Relaxed surfaces of NbV7F16 (Immm)

Miller indices refer to the conventional cell with roughly a = 6.8 Å, b = 6.8 Å, c = 13.0 Å. A slab's termination, or an adsorbate's site, needn't be the most stable one. Unless it was free, the lattice is the bulk crystal's, which may come from another functional.

A (010) slab (64 F, 4 Nb and 28 V atoms), relaxed in r2SCAN+U:
96
Lattice="6.8557 0 0 0 13.086 0 0 0 27.7766" pbc="T T F"
F 3.428 1.593 7.455
F 3.428 4.807 7.454
F 3.428 8.279 7.454
F 3.428 11.493 7.455
F 1.289 0 8.706
V 3.428 0 8.705
F 5.567 0 8.706
F 1.292 3.249 8.691
V 3.428 3.2 8.69
F 5.564 3.249 8.691
F 1.221 6.543 8.657
Nb 3.428 6.543 8.712
F 5.635 6.543 8.657
F 1.292 9.837 8.691
F 5.564 9.837 8.691
V 3.428 9.886 8.69
V 0 1.63 8.796
V 0 4.877 8.803
V 0 8.209 8.803
V 0 11.456 8.796
F 3.428 1.615 10.099
F 3.428 4.761 10.104
F 3.428 8.325 10.104
F 3.428 11.471 10.099
F 0 1.768 10.814
F 0 4.937 10.836
F 0 8.149 10.836
F 0 11.318 10.814
Nb 0 0 12.177
F 2.173 0 12.178
F 4.683 0 12.178
V 3.428 1.665 12.156
V 0 3.331 12.198
F 2.081 3.288 12.184
F 4.774 3.288 12.184
V 3.428 4.899 12.153
V 0 6.543 12.203
F 2.088 6.543 12.193
F 4.767 6.543 12.193
V 3.428 8.187 12.153
V 0 9.755 12.198
F 2.081 9.798 12.184
F 4.774 9.798 12.184
V 3.428 11.421 12.156
F 0 1.738 13.539
F 0 4.928 13.533
F 0 8.158 13.533
F 0 11.348 13.539
F 3.428 1.615 14.244
F 3.428 4.804 14.235
F 3.428 8.282 14.235
F 3.428 11.471 14.244
F 1.339 0 15.586
V 3.428 0 15.575
F 5.517 0 15.586
V 0 1.644 15.623
V 3.428 3.213 15.578
F 1.346 3.255 15.595
F 5.509 3.255 15.595
V 0 4.878 15.622
F 1.255 6.543 15.601
Nb 3.428 6.543 15.596
F 5.6 6.543 15.601
V 0 8.208 15.622
F 1.346 9.831 15.595
F 5.509 9.831 15.595
V 3.428 9.873 15.578
V 0 11.442 15.623
F 3.428 1.607 16.941
F 3.428 11.479 16.941
F 3.428 4.776 16.96
F 3.428 8.31 16.96
F 0 1.784 17.67
F 0 4.928 17.678
F 0 8.158 17.678
F 0 11.302 17.67
V 3.428 1.665 18.974
V 3.428 4.913 18.979
V 3.428 8.173 18.979
V 3.428 11.421 18.974
Nb 0 0 19.06
F 2.207 0 19.118
F 4.648 0 19.118
V 0 3.343 19.087
F 2.136 3.294 19.09
F 4.719 3.294 19.09
V 0 6.543 19.071
F 2.139 6.543 19.069
F 4.717 6.543 19.069
V 0 9.743 19.087
F 2.136 9.792 19.09
F 4.719 9.792 19.09
F 0 1.735 20.321
F 0 4.95 20.322
F 0 8.136 20.322
F 0 11.351 20.321

A (100) slab (64 F, 4 Nb and 28 V atoms), relaxed in r2SCAN+U:
96
Lattice="6.8529 0 0 0 13.086 0 0 0 27.7424" pbc="T T F"
F 0 0 7.446
F 0 3.275 7.458
F 0 6.543 7.494
F 0 9.811 7.458
V 0 1.638 8.656
F 2.123 1.602 8.7
F 4.73 1.602 8.7
F 2.113 4.781 8.691
F 4.74 4.781 8.691
V 0 4.888 8.692
Nb 3.426 6.543 8.67
V 0 8.198 8.692
F 2.113 8.305 8.691
F 4.74 8.305 8.691
V 0 11.448 8.656
F 2.123 11.484 8.7
F 4.73 11.484 8.7
V 3.426 0 8.838
V 3.426 3.201 8.811
V 3.426 9.885 8.811
F 0 0 9.99
F 0 3.261 10.073
F 0 6.543 10.072
F 0 9.825 10.073
F 3.426 3.245 10.839
F 3.426 6.543 10.818
F 3.426 9.841 10.839
F 3.426 0 10.875
V 0 3.321 12.136
F 1.35 4.926 12.146
V 3.426 4.89 12.148
F 5.503 4.926 12.146
V 0 6.543 12.128
F 1.35 8.16 12.146
V 3.426 8.196 12.148
F 5.503 8.16 12.146
V 0 9.765 12.136
Nb 0 0 12.156
V 3.426 1.649 12.209
F 1.366 1.745 12.175
F 5.487 1.745 12.175
F 1.366 11.341 12.175
F 5.487 11.341 12.175
V 3.426 11.437 12.209
F 3.426 6.543 13.387
F 3.426 0 13.517
F 3.426 3.283 13.506
F 3.426 9.803 13.506
F 0 3.261 14.237
F 0 6.543 14.226
F 0 9.825 14.237
F 0 0 14.354
V 0 4.894 15.534
V 0 8.192 15.534
V 3.426 0 15.615
F 2.076 1.617 15.598
F 4.777 1.617 15.598
V 0 1.653 15.595
V 3.426 3.222 15.606
F 2.06 4.798 15.569
F 4.793 4.798 15.569
Nb 3.426 6.543 15.586
F 2.06 8.288 15.569
F 4.793 8.288 15.569
V 3.426 9.864 15.606
V 0 11.433 15.595
F 2.076 11.469 15.598
F 4.777 11.469 15.598
F 0 0 16.923
F 0 3.298 16.904
F 0 6.543 16.868
F 0 9.788 16.904
F 3.426 0 17.67
F 3.426 3.282 17.669
F 3.426 9.804 17.669
F 3.426 6.543 17.752
V 0 3.342 18.931
V 0 6.543 18.904
V 0 9.744 18.931
F 1.303 4.941 19.041
F 5.55 4.941 19.041
F 1.303 8.145 19.041
F 5.55 8.145 19.041
Nb 0 0 19.072
V 3.426 1.655 19.05
F 1.314 1.762 19.051
F 5.539 1.762 19.051
V 3.426 4.905 19.086
V 3.426 8.181 19.086
F 1.314 11.324 19.051
F 5.539 11.324 19.051
V 3.426 11.431 19.05
F 3.426 0 20.248
F 3.426 3.268 20.284
F 3.426 6.543 20.296
F 3.426 9.818 20.284

A (110) slab (96 F, 6 Nb and 42 V atoms), relaxed in r2SCAN+U with the first 64 atoms held:
144
Lattice="9.6934 0 0 0 13.086 0 0 0 28.8046" pbc="T T F"
F 3.896 1.614 11.711
F 8.733 1.749 11.721
F 3.886 4.794 11.721
F 8.743 4.929 11.711
F 8.743 8.157 11.711
F 3.886 8.292 11.721
F 8.733 11.337 11.721
F 3.896 11.472 11.711
F 6.329 0 12.242
F 1.477 3.287 12.237
F 6.324 3.256 12.237
F 1.483 6.543 12.242
F 1.477 9.799 12.237
F 6.324 9.83 12.237
F 1.54 0 12.299
F 6.386 6.543 12.299
V 7.271 1.644 13.184
V 2.424 1.663 13.184
V 2.424 4.899 13.184
V 7.271 4.88 13.184
V 2.424 8.187 13.184
V 7.271 8.206 13.184
V 2.424 11.423 13.184
V 7.271 11.442 13.184
F 3.309 0 14.068
F 8.213 0 14.125
F 3.372 3.287 14.131
F 8.218 3.256 14.131
F 3.366 6.543 14.125
F 8.156 6.543 14.068
F 3.372 9.799 14.131
F 8.218 9.83 14.131
F 5.809 1.749 14.646
F 0.962 4.794 14.646
F 0.962 8.292 14.646
F 5.809 11.337 14.646
F 0.952 1.614 14.656
F 5.799 4.929 14.656
F 5.799 8.157 14.656
F 0.952 11.472 14.656
V 0.002 0 15.607
Nb 4.849 0 15.607
V 0.002 3.215 15.607
V 4.849 3.328 15.607
Nb 0.002 6.543 15.607
V 4.849 6.543 15.607
V 4.849 9.758 15.607
V 0.002 9.871 15.607
F 8.745 1.614 16.558
F 3.888 1.749 16.568
F 8.735 4.794 16.568
F 3.898 4.929 16.558
F 3.898 8.157 16.558
F 8.735 8.292 16.568
F 3.888 11.337 16.568
F 8.745 11.472 16.558
F 1.485 0 17.089
F 6.388 0 17.146
F 1.479 3.256 17.083
F 6.326 3.287 17.083
F 1.542 6.543 17.146
F 6.331 6.543 17.089
F 1.479 9.83 17.083
F 6.326 9.799 17.083
F 1.679 0 7.406
F 6.414 0 7.398
F 1.644 3.247 7.378
F 6.49 3.296 7.378
F 1.568 6.543 7.398
F 6.526 6.543 7.406
F 1.644 9.839 7.378
F 6.49 9.79 7.378
V 7.196 1.647 8.316
V 2.35 4.896 8.316
V 2.35 8.19 8.316
V 7.196 11.439 8.316
V 2.411 1.637 8.35
V 7.257 4.906 8.35
V 7.257 8.18 8.35
V 2.411 11.449 8.35
F 8.188 0 9.167
F 3.408 3.282 9.248
F 8.255 3.261 9.248
F 3.342 6.543 9.167
F 3.408 9.804 9.248
F 8.255 9.825 9.248
F 3.401 0 9.287
F 8.248 6.543 9.287
F 5.824 1.609 9.839
F 1.005 1.756 9.83
F 5.851 4.787 9.83
F 0.977 4.934 9.839
F 0.977 8.152 9.839
F 5.851 8.299 9.83
F 1.005 11.33 9.83
F 5.824 11.477 9.839
Nb 0.003 0 10.752
V 4.853 0 10.773
V 4.848 3.217 10.759
V 0.002 3.326 10.759
V 0.006 6.543 10.773
Nb 4.85 6.543 10.752
V 0.002 9.76 10.759
V 4.848 9.869 10.759
V 2.401 1.644 18.028
V 7.292 1.655 18.027
V 2.445 4.888 18.027
V 7.248 4.899 18.028
V 2.445 8.198 18.027
V 7.248 8.187 18.028
V 2.401 11.442 18.028
V 7.292 11.431 18.027
F 3.375 0 18.92
F 8.312 0 18.864
F 3.466 6.543 18.864
F 8.221 6.543 18.92
F 3.354 3.255 18.98
F 8.201 3.288 18.98
F 3.354 9.831 18.98
F 8.201 9.798 18.98
F 5.817 1.613 19.486
F 0.884 1.734 19.451
F 5.731 4.809 19.451
F 0.97 4.93 19.486
F 0.97 8.156 19.486
F 5.731 8.277 19.451
F 0.884 11.352 19.451
F 5.817 11.473 19.486
V 4.792 0 20.406
V 4.805 3.203 20.435
V 9.652 3.34 20.435
V 9.639 6.543 20.406
V 9.652 9.746 20.435
V 4.805 9.883 20.435
Nb 9.665 0 20.563
Nb 4.818 6.543 20.563
F 4.074 1.596 21.411
F 8.921 4.948 21.411
F 8.921 8.138 21.411
F 4.074 11.49 21.411
F 8.989 1.773 21.538
F 4.142 4.77 21.538
F 4.142 8.316 21.538
F 8.989 11.313 21.538

A (114) slab (128 F, 8 Nb and 56 V atoms), relaxed in r2SCAN+U:
192
Lattice="9.6934 0 0 -0.0077 23.39 0 0 0 24.7389" pbc="T T F"
F 3.731 2.293 7.335
F 8.574 13.988 7.335
F 3.113 5.189 7.434
F 7.956 16.884 7.434
F 8.252 5.197 7.649
F 3.877 8.087 7.604
F 8.253 11.048 7.605
F 3.401 16.892 7.649
F 8.72 19.782 7.604
F 3.403 22.743 7.605
F 8.785 2.245 7.678
F 8.795 8.101 7.66
F 3.349 11.039 7.652
F 3.935 13.94 7.678
F 3.945 19.796 7.66
F 8.192 22.734 7.652
Nb 4.657 3.945 8.246
Nb 9.5 15.64 8.246
V 2.515 0.999 8.331
V 4.76 9.738 8.341
V 7.358 12.694 8.331
V 9.603 21.433 8.341
V 7.348 1.016 8.395
V 9.623 3.923 8.407
V 7.381 6.842 8.397
V 2.467 6.854 8.375
V 9.622 9.78 8.398
V 2.497 12.711 8.395
V 4.772 15.618 8.407
V 2.53 18.537 8.397
V 7.31 18.549 8.375
V 4.771 21.475 8.398
F 5.855 11.416 9.022
F 1.005 23.111 9.022
F 1.528 2.734 9.11
F 0.927 5.657 9.137
F 5.774 5.698 9.146
F 1.505 8.589 9.135
F 6.354 8.568 9.103
F 0.919 11.52 9.121
F 6.371 14.429 9.11
F 0.924 17.393 9.146
F 5.77 17.352 9.137
F 1.503 20.263 9.103
F 6.347 20.284 9.135
F 5.762 23.215 9.121
F 6.297 2.722 9.158
F 1.447 14.417 9.158
F 3.33 1.152 10.231
F 3.992 9.808 10.236
F 8.173 12.847 10.231
F 8.835 21.503 10.236
F 8.011 1.204 10.32
F 8.786 4.045 10.29
F 4.089 4.059 10.344
F 3.307 6.989 10.258
F 8.147 6.962 10.307
F 8.832 9.901 10.292
F 3.16 12.899 10.32
F 3.935 15.74 10.29
F 8.932 15.754 10.344
F 3.296 18.657 10.307
F 8.15 18.684 10.258
F 3.982 21.596 10.292
Nb 0.018 0.002 10.992
V 2.45 2.908 10.999
V 0.02 5.769 11.017
V 4.881 5.868 11.032
V 2.411 8.727 11.023
V 7.261 8.731 11.008
V 0.019 11.664 11.018
Nb 4.861 11.697 10.992
V 7.293 14.603 10.999
V 4.863 17.464 11.017
V 0.031 17.563 11.032
V 2.411 20.426 11.008
V 7.254 20.422 11.023
V 4.862 23.359 11.018
V 7.187 2.946 11.053
V 2.336 14.641 11.053
F 5.698 1.724 11.821
F 0.867 1.867 11.832
F 1.592 4.643 11.787
F 6.385 4.708 11.842
F 0.928 7.488 11.76
F 5.719 7.614 11.823
F 1.541 10.484 11.811
F 6.476 10.482 11.8
F 0.847 13.419 11.821
F 5.71 13.562 11.832
F 6.435 16.338 11.787
F 1.534 16.403 11.842
F 5.771 19.183 11.76
F 0.868 19.309 11.823
F 1.625 22.177 11.8
F 6.384 22.179 11.811
F 3.973 0.064 12.916
F 3.307 2.97 12.897
F 8.824 5.811 12.907
F 3.994 5.954 12.918
F 3.3 8.888 12.928
F 8.058 8.891 12.939
F 8.815 11.759 12.916
F 8.149 14.665 12.897
F 3.974 17.506 12.907
F 8.837 17.649 12.918
F 3.208 20.586 12.939
F 8.143 20.583 12.928
F 8.763 0.19 12.979
F 8.1 3.035 12.952
F 3.913 11.885 12.979
F 3.249 14.73 12.952
V 4.81 1.81 13.707
V 9.671 1.909 13.722
V 2.505 4.732 13.686
V 7.241 4.77 13.74
V 4.822 7.709 13.721
Nb 9.673 7.676 13.747
V 2.43 10.646 13.715
V 7.273 10.642 13.731
V 9.653 13.505 13.707
V 4.821 13.604 13.722
V 7.348 16.427 13.686
V 2.391 16.465 13.74
Nb 4.823 19.371 13.747
V 9.665 19.404 13.721
V 2.422 22.337 13.731
V 7.273 22.341 13.715
F 1.544 0.716 14.432
F 0.906 3.633 14.449
F 5.603 3.619 14.395
F 1.681 6.474 14.419
F 5.702 9.472 14.446
F 6.387 12.411 14.432
F 0.752 15.314 14.395
F 5.749 15.328 14.449
F 6.523 18.169 14.419
F 0.852 21.167 14.446
F 6.384 0.688 14.481
F 6.362 6.526 14.508
F 0.849 9.565 14.503
F 1.534 12.383 14.481
F 1.511 18.221 14.508
F 5.692 21.26 14.503
F 3.917 1.98 15.593
F 8.764 2.021 15.602
F 8.164 4.944 15.629
F 3.394 4.956 15.581
F 3.922 7.853 15.618
F 3.336 10.784 15.604
F 8.181 10.805 15.636
F 3.914 13.716 15.602
F 8.76 13.675 15.593
F 3.313 16.639 15.629
F 8.237 16.651 15.581
F 8.764 19.548 15.618
F 3.33 22.5 15.636
F 8.179 22.479 15.604
F 8.679 7.957 15.717
F 3.828 19.652 15.717
V 2.311 0.836 16.342
V 0.069 3.755 16.332
V 2.344 6.661 16.344
V 4.912 9.593 16.341
V 7.154 12.531 16.342
V 4.911 15.45 16.332
V 7.187 18.356 16.344
V 0.062 21.288 16.341
V 7.224 0.823 16.364
V 7.177 6.678 16.408
V 0.081 9.635 16.398
V 2.374 12.518 16.364
V 2.326 18.373 16.408
V 4.923 21.33 16.398
Nb 5.035 3.733 16.493
Nb 0.184 15.428 16.493
F 1.44 2.481 17.09
F 0.906 5.433 17.061
F 1.492 8.334 17.087
F 6.281 8.325 17.134
F 0.964 11.285 17.135
F 5.739 11.272 17.079
F 6.283 14.176 17.09
F 5.749 17.128 17.061
F 1.431 20.02 17.134
F 6.335 20.029 17.087
F 0.888 22.967 17.079
F 5.807 22.98 17.135
F 6.579 2.489 17.305
F 1.728 14.184 17.305
F 5.96 5.385 17.404
F 1.11 17.08 17.404
